Relaxed structures from a DFT study of CH3CH2C adsorbed on Si-terminated TiSi(210) (axes b < c < a)

They can include metastable forms and reference structures, such as a clean host or a free molecule. Learned potentials proposed many of the starting structures, and made any amorphous part.

A slab (C3H5Si32Ti32), relaxed in rev-vdW-DF2 with the first 36 atoms held:
72
Lattice="10.9641 0 0 -4.5495 8.8918 0 0 0 25" pbc="T T F"
Si -0.157 1.901 6
Si 4.657 3.206 6
Si -2.432 6.347 6
Si 2.382 7.652 6
Ti 2.087 3.151 6.142
Ti 6.984 4.295 6.142
Ti -0.188 7.597 6.142
Ti 4.709 8.741 6.142
Ti 1.447 0.019 6.636
Ti 6.344 1.162 6.636
Ti -0.828 4.465 6.636
Ti 4.069 5.608 6.636
Si 3.774 1.107 6.778
Si 8.588 2.413 6.778
Si 1.499 5.553 6.778
Si 6.313 6.859 6.778
Si 8.401 0.67 8.426
Si 2.251 1.975 8.426
Si 6.126 5.116 8.426
Si -0.024 6.421 8.426
Ti -0.319 1.92 8.568
Ti 4.578 3.064 8.568
Ti -2.594 6.366 8.568
Ti 2.303 7.51 8.568
Ti 7.73 3.234 9.062
Ti 1.663 4.377 9.062
Ti 5.455 7.68 9.062
Ti -0.612 8.823 9.062
Si 6.182 1.181 9.204
Si -0.907 4.322 9.204
Si 3.907 5.627 9.204
Si -3.182 8.768 9.204
Si -0.155 0.744 10.852
Si 3.72 3.885 10.852
Si -2.43 5.19 10.852
Si 1.445 8.331 10.852
Ti 8.231 0.692 11.042
Ti 2.185 1.816 11.033
Ti 5.955 5.144 11.032
Ti -0.104 6.268 11.036
Ti 5.314 1.994 11.512
Ti -0.752 3.148 11.498
Ti 3.034 6.457 11.507
Ti -3.017 7.593 11.515
Si 7.62 3.132 11.625
Si 1.522 4.35 11.607
Si 5.344 7.579 11.626
Si -0.754 8.787 11.64
Ti -2.464 5.078 13.35
Ti 1.323 8.321 13.342
Ti -0.224 0.612 13.352
Si 1.252 2.717 13.405
Ti 3.599 3.845 13.443
Si 6.221 3.936 13.477
Si -0.961 7.152 13.534
Si 3.901 8.35 13.53
Ti 2.945 0.825 13.841
Ti 7.913 1.903 13.772
Ti 0.674 5.265 13.757
Ti 5.606 6.353 13.771
Si 5.356 1.806 14.207
Si -0.92 3.187 14.197
Si 2.975 6.259 14.195
Si -3.213 7.603 14.193
C 3.707 2.433 14.929
H 2.525 0.809 15.837
C 3.062 1.805 16.118
H 2.216 2.424 16.462
H 4.773 0.749 16.964
C 3.98 1.44 17.287
H 4.459 2.349 17.678
H 3.412 0.963 18.099

A slab (C3H5Si32Ti32), relaxed in rev-vdW-DF2 with the first 36 atoms held:
72
Lattice="10.9641 0 0 -4.5495 8.8918 0 0 0 25" pbc="T T F"
Si -0.157 1.901 6
Si 4.657 3.206 6
Si -2.432 6.347 6
Si 2.382 7.652 6
Ti 2.087 3.151 6.142
Ti 6.984 4.295 6.142
Ti -0.188 7.597 6.142
Ti 4.709 8.741 6.142
Ti 1.447 0.019 6.636
Ti 6.344 1.162 6.636
Ti -0.828 4.465 6.636
Ti 4.069 5.608 6.636
Si 3.774 1.107 6.778
Si 8.588 2.413 6.778
Si 1.499 5.553 6.778
Si 6.313 6.859 6.778
Si 8.401 0.67 8.426
Si 2.251 1.975 8.426
Si 6.126 5.116 8.426
Si -0.024 6.421 8.426
Ti -0.319 1.92 8.568
Ti 4.578 3.064 8.568
Ti -2.594 6.366 8.568
Ti 2.303 7.51 8.568
Ti 7.73 3.234 9.062
Ti 1.663 4.377 9.062
Ti 5.455 7.68 9.062
Ti -0.612 8.823 9.062
Si 6.182 1.181 9.204
Si -0.907 4.322 9.204
Si 3.907 5.627 9.204
Si -3.182 8.768 9.204
Si -0.155 0.744 10.852
Si 3.72 3.885 10.852
Si -2.43 5.19 10.852
Si 1.445 8.331 10.852
Ti 8.23 0.696 11.033
Ti 2.171 1.823 11.045
Ti 5.959 5.152 11.03
Ti -0.097 6.265 11.034
Ti 5.319 1.992 11.504
Ti -0.746 3.128 11.505
Ti 3.04 6.445 11.506
Ti -3.033 7.581 11.531
Si 7.62 3.14 11.61
Si 1.516 4.342 11.625
Si 5.339 7.586 11.635
Si -0.759 8.791 11.627
Ti -0.234 0.653 13.338
Ti 3.578 3.914 13.353
Si 6.151 3.878 13.443
Ti -2.526 5.124 13.412
Ti 1.33 8.372 13.351
Si 1.302 2.727 13.531
Si -0.927 7.186 13.489
Si 3.896 8.376 13.526
Ti 2.963 0.849 13.779
Ti 7.869 1.914 13.756
Ti 0.678 5.278 13.772
Ti 5.63 6.354 13.826
Si 5.25 1.837 14.199
Si -0.942 3.204 14.184
Si 2.967 6.283 14.192
Si -3.16 7.729 14.246
C 7.247 6.077 14.992
C 7.53 5.596 16.401
H 7.019 4.625 16.542
H -2.357 5.395 16.554
H 5.966 6.761 17.377
H -3.405 7.552 17.373
C 7.048 6.582 17.474
H 7.25 6.192 18.482

A slab (C3H5Si32Ti32), relaxed in rev-vdW-DF2 with the first 36 atoms held:
72
Lattice="10.9641 0 0 -4.5495 8.8918 0 0 0 25" pbc="T T F"
Si -0.157 1.901 6
Si 4.657 3.206 6
Si -2.432 6.347 6
Si 2.382 7.652 6
Ti 2.087 3.151 6.142
Ti 6.984 4.295 6.142
Ti -0.188 7.597 6.142
Ti 4.709 8.741 6.142
Ti 1.447 0.019 6.636
Ti 6.344 1.162 6.636
Ti -0.828 4.465 6.636
Ti 4.069 5.608 6.636
Si 3.774 1.107 6.778
Si 8.588 2.413 6.778
Si 1.499 5.553 6.778
Si 6.313 6.859 6.778
Si 8.401 0.67 8.426
Si 2.251 1.975 8.426
Si 6.126 5.116 8.426
Si -0.024 6.421 8.426
Ti -0.319 1.92 8.568
Ti 4.578 3.064 8.568
Ti -2.594 6.366 8.568
Ti 2.303 7.51 8.568
Ti 7.73 3.234 9.062
Ti 1.663 4.377 9.062
Ti 5.455 7.68 9.062
Ti -0.612 8.823 9.062
Si 6.182 1.181 9.204
Si -0.907 4.322 9.204
Si 3.907 5.627 9.204
Si -3.182 8.768 9.204
Si -0.155 0.744 10.852
Si 3.72 3.885 10.852
Si -2.43 5.19 10.852
Si 1.445 8.331 10.852
Ti 8.233 0.711 11.032
Ti 2.174 1.819 11.032
Ti 5.956 5.139 11.034
Ti -0.105 6.271 11.044
Ti 5.328 2 11.519
Ti -0.755 3.139 11.506
Ti 3.046 6.438 11.495
Ti -3.02 7.573 11.506
Si 7.619 3.139 11.646
Si 1.515 4.347 11.622
Si 5.35 7.581 11.606
Si -0.76 8.792 11.625
Ti -2.52 5.105 13.341
Ti 3.605 3.925 13.351
Si 3.862 8.316 13.396
Ti 1.292 8.355 13.355
Ti -0.27 0.674 13.451
Si 1.347 2.744 13.472
Si 6.165 3.928 13.535
Si -0.982 7.174 13.531
Ti 2.947 0.832 13.772
Ti 0.689 5.305 13.768
Ti 5.594 6.358 13.756
Ti 7.876 1.903 13.851
Si 5.218 1.839 14.197
Si -0.888 3.301 14.194
Si 2.972 6.282 14.187
Si -3.222 7.649 14.197
C 9.635 1.61 14.942
H 7.645 1.606 15.887
C 8.772 1.509 16.16
H 4.152 8.226 16.341
H 8.909 2.383 16.819
C 8.9 0.215 16.967
H 9.923 0.131 17.36
H 8.193 0.206 17.809

A slab (C3H5Si32Ti32), relaxed in rev-vdW-DF2 with the first 36 atoms held:
72
Lattice="10.9641 0 0 -4.5495 8.8918 0 0 0 25" pbc="T T F"
Si -0.157 1.901 6
Si 4.657 3.206 6
Si -2.432 6.347 6
Si 2.382 7.652 6
Ti 2.087 3.151 6.142
Ti 6.984 4.295 6.142
Ti -0.188 7.597 6.142
Ti 4.709 8.741 6.142
Ti 1.447 0.019 6.636
Ti 6.344 1.162 6.636
Ti -0.828 4.465 6.636
Ti 4.069 5.608 6.636
Si 3.774 1.107 6.778
Si 8.588 2.413 6.778
Si 1.499 5.553 6.778
Si 6.313 6.859 6.778
Si 8.401 0.67 8.426
Si 2.251 1.975 8.426
Si 6.126 5.116 8.426
Si -0.024 6.421 8.426
Ti -0.319 1.92 8.568
Ti 4.578 3.064 8.568
Ti -2.594 6.366 8.568
Ti 2.303 7.51 8.568
Ti 7.73 3.234 9.062
Ti 1.663 4.377 9.062
Ti 5.455 7.68 9.062
Ti -0.612 8.823 9.062
Si 6.182 1.181 9.204
Si -0.907 4.322 9.204
Si 3.907 5.627 9.204
Si -3.182 8.768 9.204
Si -0.155 0.744 10.852
Si 3.72 3.885 10.852
Si -2.43 5.19 10.852
Si 1.445 8.331 10.852
Ti 8.231 0.693 11.043
Ti 2.182 1.82 11.031
Ti 5.957 5.147 11.032
Ti -0.103 6.267 11.034
Ti 5.31 1.995 11.534
Ti -0.752 3.147 11.502
Ti 3.035 6.454 11.507
Ti -3.025 7.584 11.503
Si 7.62 3.134 11.628
Si 1.522 4.344 11.609
Si 5.342 7.581 11.626
Si -0.757 8.785 11.636
Ti -2.467 5.079 13.349
Ti 1.327 8.326 13.339
Ti -0.218 0.617 13.352
Si 1.26 2.722 13.442
Ti 3.608 3.849 13.413
Si 6.216 3.935 13.488
Si -0.958 7.155 13.526
Si 3.906 8.354 13.532
Ti 2.961 0.853 13.829
Ti 7.904 1.905 13.777
Ti 0.676 5.264 13.756
Ti 5.609 6.353 13.769
Si 5.352 1.81 14.247
Si -0.924 3.189 14.197
Si 2.978 6.258 14.183
Si -3.202 7.625 14.19
C 3.686 2.318 14.997
C 3.469 2.856 16.396
H 3.903 3.867 16.517
H 2.38 2.974 16.557
H 3.594 0.932 17.415
H 5.133 1.824 17.366
C 4.044 1.935 17.482
H 3.847 2.342 18.484

A slab (C3H5Si32Ti32), relaxed in rev-vdW-DF2 with the first 36 atoms held:
72
Lattice="10.9641 0 0 -4.5495 8.8918 0 0 0 25" pbc="T T F"
Si -0.157 1.901 6
Si 4.657 3.206 6
Si -2.432 6.347 6
Si 2.382 7.652 6
Ti 2.087 3.151 6.142
Ti 6.984 4.295 6.142
Ti -0.188 7.597 6.142
Ti 4.709 8.741 6.142
Ti 1.447 0.019 6.636
Ti 6.344 1.162 6.636
Ti -0.828 4.465 6.636
Ti 4.069 5.608 6.636
Si 3.774 1.107 6.778
Si 8.588 2.413 6.778
Si 1.499 5.553 6.778
Si 6.313 6.859 6.778
Si 8.401 0.67 8.426
Si 2.251 1.975 8.426
Si 6.126 5.116 8.426
Si -0.024 6.421 8.426
Ti -0.319 1.92 8.568
Ti 4.578 3.064 8.568
Ti -2.594 6.366 8.568
Ti 2.303 7.51 8.568
Ti 7.73 3.234 9.062
Ti 1.663 4.377 9.062
Ti 5.455 7.68 9.062
Ti -0.612 8.823 9.062
Si 6.182 1.181 9.204
Si -0.907 4.322 9.204
Si 3.907 5.627 9.204
Si -3.182 8.768 9.204
Si -0.155 0.744 10.852
Si 3.72 3.885 10.852
Si -2.43 5.19 10.852
Si 1.445 8.331 10.852
Ti 8.227 0.694 11.04
Ti 2.178 1.819 11.031
Ti 5.945 5.14 11.041
Ti -0.101 6.271 11.043
Ti 5.325 1.997 11.497
Ti -0.748 3.144 11.509
Ti 3.047 6.447 11.51
Ti -3.024 7.59 11.517
Si 7.631 3.128 11.609
Si 1.515 4.352 11.617
Si 5.349 7.581 11.632
Si -0.754 8.795 11.623
Ti -2.465 5.077 13.349
Ti -0.209 0.646 13.353
Si 6.217 3.894 13.432
Ti 3.586 3.968 13.424
Ti 1.311 8.411 13.362
Si 1.299 2.724 13.506
Si -0.959 7.189 13.534
Si 3.918 8.411 13.492
Ti 0.62 5.26 13.749
Ti 2.942 0.832 13.764
Ti 7.858 1.917 13.777
Ti 5.58 6.363 13.848
Si 5.239 1.859 14.196
Si -0.939 3.176 14.193
Si 2.867 6.383 14.178
Si -3.191 7.66 14.187
C 4.182 5.192 14.918
H 5.863 6.213 15.899
C 4.983 5.501 16.137
H 5.505 4.592 16.486
H 3.765 7.114 16.957
C 4.224 6.17 17.288
H 3.424 5.505 17.643
H 4.9 6.387 18.127
